Relaxed surfaces of NiIn (P6/mmm)

Miller indices refer to the conventional cell with roughly a = 5.2 Å, c = 4.3 Å. A slab's termination, or an adsorbate's site, needn't be the most stable one. Unless it was free, the lattice is the bulk crystal's, which may come from another functional.

A (10-10) slab (12 In and 12 Ni atoms), relaxed in RPBE:
24
Lattice="5.335 0 0 0 8.8714 0 0 0 23.5805" pbc="T T F"
In 0 0 7.066
Ni 2.668 0 7.403
In 2.668 2.348 8.583
In 2.668 6.523 8.583
Ni 1.314 0 9.421
Ni 4.021 0 9.421
Ni 1.387 4.436 9.643
Ni 3.948 4.436 9.643
In 0 2.217 10.203
In 0 6.654 10.203
In 2.668 0 11.668
Ni 0 0 11.774
Ni 0 4.436 11.806
In 2.668 4.436 11.913
In 0 2.219 13.378
In 0 6.653 13.378
Ni 1.387 0 13.938
Ni 3.948 0 13.938
Ni 1.314 4.436 14.16
Ni 4.021 4.436 14.16
In 2.668 2.087 14.997
In 2.668 6.784 14.997
Ni 2.668 4.436 16.178
In 0 4.436 16.514

A (10-10) slab with H added as an adsorbate (1 H, 24 In and 24 Ni atoms), relaxed in RPBE with the first 28 atoms held:
49
Lattice="5.335 8.8714 0 -5.335 8.8714 0 0 0 23.5805" pbc="T T F"
In 0 0 5.816
In 0 8.871 5.816
Ni -2.668 8.871 6.153
Ni 2.668 8.871 6.153
In -2.668 6.523 7.333
In 2.668 6.523 7.333
In -2.668 11.22 7.333
In 2.668 11.22 7.333
Ni -4.021 8.871 8.171
Ni -1.314 8.871 8.171
Ni 1.314 8.871 8.171
Ni 4.021 8.871 8.171
Ni -1.387 4.436 8.393
Ni 1.387 4.436 8.393
Ni -1.387 13.307 8.393
Ni 1.387 13.307 8.393
In 0 2.217 8.953
In 0 6.654 8.953
In 0 11.088 8.953
In 0 15.526 8.953
In -2.668 8.871 10.418
In 2.668 8.871 10.418
Ni 0 0 10.524
Ni 0 8.871 10.524
Ni 0 4.436 10.556
Ni 0 13.307 10.556
In -2.668 4.436 10.663
In 2.668 4.436 10.663
In 0 2.234 12.091
In 0 6.656 12.13
In 0 11.087 12.13
In 0 15.509 12.091
Ni -1.403 8.871 12.673
Ni 1.403 8.871 12.673
Ni -4.005 8.871 12.789
Ni 4.005 8.871 12.789
Ni -1.315 4.433 12.909
Ni 1.315 4.433 12.909
Ni -1.315 13.31 12.909
Ni 1.315 13.31 12.909
H 0 0 13.746
In -2.667 6.784 13.737
In 2.667 6.784 13.737
In -2.667 10.959 13.737
In 2.667 10.959 13.737
Ni -2.668 4.436 14.926
Ni 2.668 4.436 14.926
In 0 4.434 15.255
In 0 13.308 15.255

A (10-10) slab with H added as an adsorbate (1 H, 24 In and 24 Ni atoms), relaxed in RPBE with the first 28 atoms held:
49
Lattice="5.335 8.8714 0 -5.335 8.8714 0 0 0 23.5805" pbc="T T F"
In 0 0 5.816
In 0 8.871 5.816
Ni -2.668 8.871 6.153
Ni 2.668 8.871 6.153
In -2.668 6.523 7.333
In 2.668 6.523 7.333
In -2.668 11.22 7.333
In 2.668 11.22 7.333
Ni -4.021 8.871 8.171
Ni -1.314 8.871 8.171
Ni 1.314 8.871 8.171
Ni 4.021 8.871 8.171
Ni -1.387 4.436 8.393
Ni 1.387 4.436 8.393
Ni -1.387 13.307 8.393
Ni 1.387 13.307 8.393
In 0 2.217 8.953
In 0 6.654 8.953
In 0 11.088 8.953
In 0 15.526 8.953
In -2.668 8.871 10.418
In 2.668 8.871 10.418
Ni 0 0 10.524
Ni 0 8.871 10.524
Ni 0 4.436 10.556
Ni 0 13.307 10.556
In -2.668 4.436 10.663
In 2.668 4.436 10.663
In -0.007 2.217 12.127
In -0.007 6.654 12.127
In 0.006 11.095 12.127
In 0.007 15.519 12.126
Ni -3.948 8.877 12.686
Ni -1.388 8.877 12.686
Ni 1.387 8.866 12.686
Ni 3.947 8.866 12.686
Ni -1.302 4.435 12.923
Ni 1.314 4.436 12.887
Ni -1.33 13.307 12.923
Ni 1.316 13.307 12.926
In 2.669 6.747 13.7
In -2.672 6.783 13.742
In -2.666 10.995 13.701
In 2.663 10.959 13.742
Ni -2.623 4.435 14.939
Ni 2.642 4.435 14.998
In 0.036 4.436 15.295
In -0.024 13.306 15.265
H 2.053 4.426 16.427
